Relaxed structures from a DFT study of these cases:
- a single Cu adatom on 4H-SiC(0001), with one H on each top Si atom
- a 2-atom Cu cluster on 4H-SiC(0001), with one H on each top Si atom
- a 3-atom Cu cluster on 4H-SiC(0001), with one H on each top Si atom
- a 4-atom Cu cluster on 4H-SiC(0001), with one H on each top Si atom
- a 5-atom Cu cluster on 4H-SiC(0001), with one H on each top Si atom
- a 6-atom Cu cluster on 4H-SiC(0001), with one H on each top Si atom

They can include metastable forms and reference structures, such as a clean host or a free molecule. Learned potentials proposed many of the starting structures, and made any amorphous part.

A slab (C48Cu6H24Si48), relaxed in rev-vdW-DF2 with the first 36 atoms held:
126
Lattice="10.6518 0 0 -5.3259 9.2248 0 0 0 29.3" pbc="T T F"
H 0 0 2
H 5.326 0 2
H 2.663 1.537 2
H 7.989 1.537 2
H 0 3.075 2
H 5.326 3.075 2
H -2.663 4.612 2
H 2.663 4.612 2
H 0 6.15 2
H 5.326 6.15 2
H -2.663 7.687 2
H 2.663 7.687 2
C 0 0 3.098
C 5.326 0 3.098
C 2.663 1.537 3.098
C 7.989 1.537 3.098
C 0 3.075 3.098
C 5.326 3.075 3.098
C -2.663 4.612 3.098
C 2.663 4.612 3.098
C 0 6.15 3.098
C 5.326 6.15 3.098
C -2.663 7.687 3.098
C 2.663 7.687 3.098
Si 3.551 0 3.729
Si 8.876 0 3.729
Si 0.888 1.537 3.729
Si 6.214 1.537 3.729
Si -1.775 3.075 3.729
Si 3.551 3.075 3.729
Si 0.888 4.612 3.729
Si 6.214 4.612 3.729
Si -1.775 6.15 3.729
Si 3.551 6.15 3.729
Si -4.438 7.687 3.729
Si 0.888 7.687 3.729
C 3.551 0 5.626
C 8.878 0 5.624
C 0.889 1.538 5.626
C 6.213 1.537 5.625
C -1.774 3.075 5.622
C 3.55 3.074 5.626
C 0.887 4.613 5.624
C 6.213 4.611 5.625
C 3.55 6.149 5.622
C -1.776 6.15 5.625
C -4.438 7.688 5.625
C 0.888 7.688 5.625
Si 0.001 0 6.261
Si 5.325 0 6.261
Si 2.664 1.536 6.266
Si 7.99 1.539 6.257
Si 0 3.075 6.259
Si 5.325 3.074 6.262
Si -2.663 4.611 6.257
Si 2.663 4.612 6.259
Si 5.325 6.15 6.257
Si 0 6.151 6.259
Si -2.663 7.688 6.261
Si 2.664 7.687 6.257
C 7.99 1.54 8.146
C 0 3.076 8.149
C 2.662 4.613 8.149
C 7.989 4.61 8.146
C 5.324 6.15 8.146
C 2.665 7.686 8.146
C 0.001 0.001 8.154
C 5.326 0 8.154
C 2.664 1.535 8.161
C 5.325 3.075 8.155
C -0.001 6.152 8.15
C -2.663 7.687 8.154
Si 7.108 0 8.781
Si -0.888 1.54 8.789
Si 4.44 1.537 8.802
Si 1.775 3.076 8.793
Si 7.101 3.075 8.791
Si -0.888 4.614 8.788
Si 4.436 4.614 8.789
Si 7.098 6.144 8.781
Si 1.775 6.151 8.788
Si -0.887 7.687 8.793
Si 4.439 7.687 8.791
Si -3.552 9.223 8.801
C 7.117 0 10.671
C -0.888 1.544 10.687
C 4.446 1.536 10.713
C 1.774 3.076 10.689
C 7.103 3.074 10.695
C -0.89 4.617 10.685
C 4.433 4.615 10.688
C 7.094 6.137 10.671
C 1.772 6.154 10.685
C -0.888 7.688 10.703
C 4.439 7.686 10.695
C -3.553 9.218 10.713
Si 10.642 0.007 11.316
Si 2.661 1.541 11.338
Si 7.991 1.536 11.315
Si -0.001 3.082 11.314
Si 5.326 3.087 11.316
Si -2.662 4.612 11.314
Si 2.657 4.617 11.314
Si 0.002 6.146 11.32
Si 5.326 6.147 11.315
Si -2.672 7.665 11.293
Si 2.662 7.686 11.314
Si 0.024 9.221 11.293
H 7.987 1.522 12.816
H 2.637 1.577 12.845
H -0.006 3.085 12.819
H -2.666 4.626 12.814
H 2.655 4.622 12.819
H 0.003 6.144 12.82
H 5.34 6.144 12.816
H -2.698 7.502 12.826
H 2.652 7.697 12.814
H 0.181 9.161 12.825
H -0.019 0.047 12.856
H 5.298 3.115 12.856
Cu 4.72 0.407 14.285
Cu -2.718 8.418 14.288
Cu 0.866 0.88 14.363
Cu 4.148 2.763 14.369
Cu 1.791 3.068 14.914
Cu 2.902 1.129 15.547
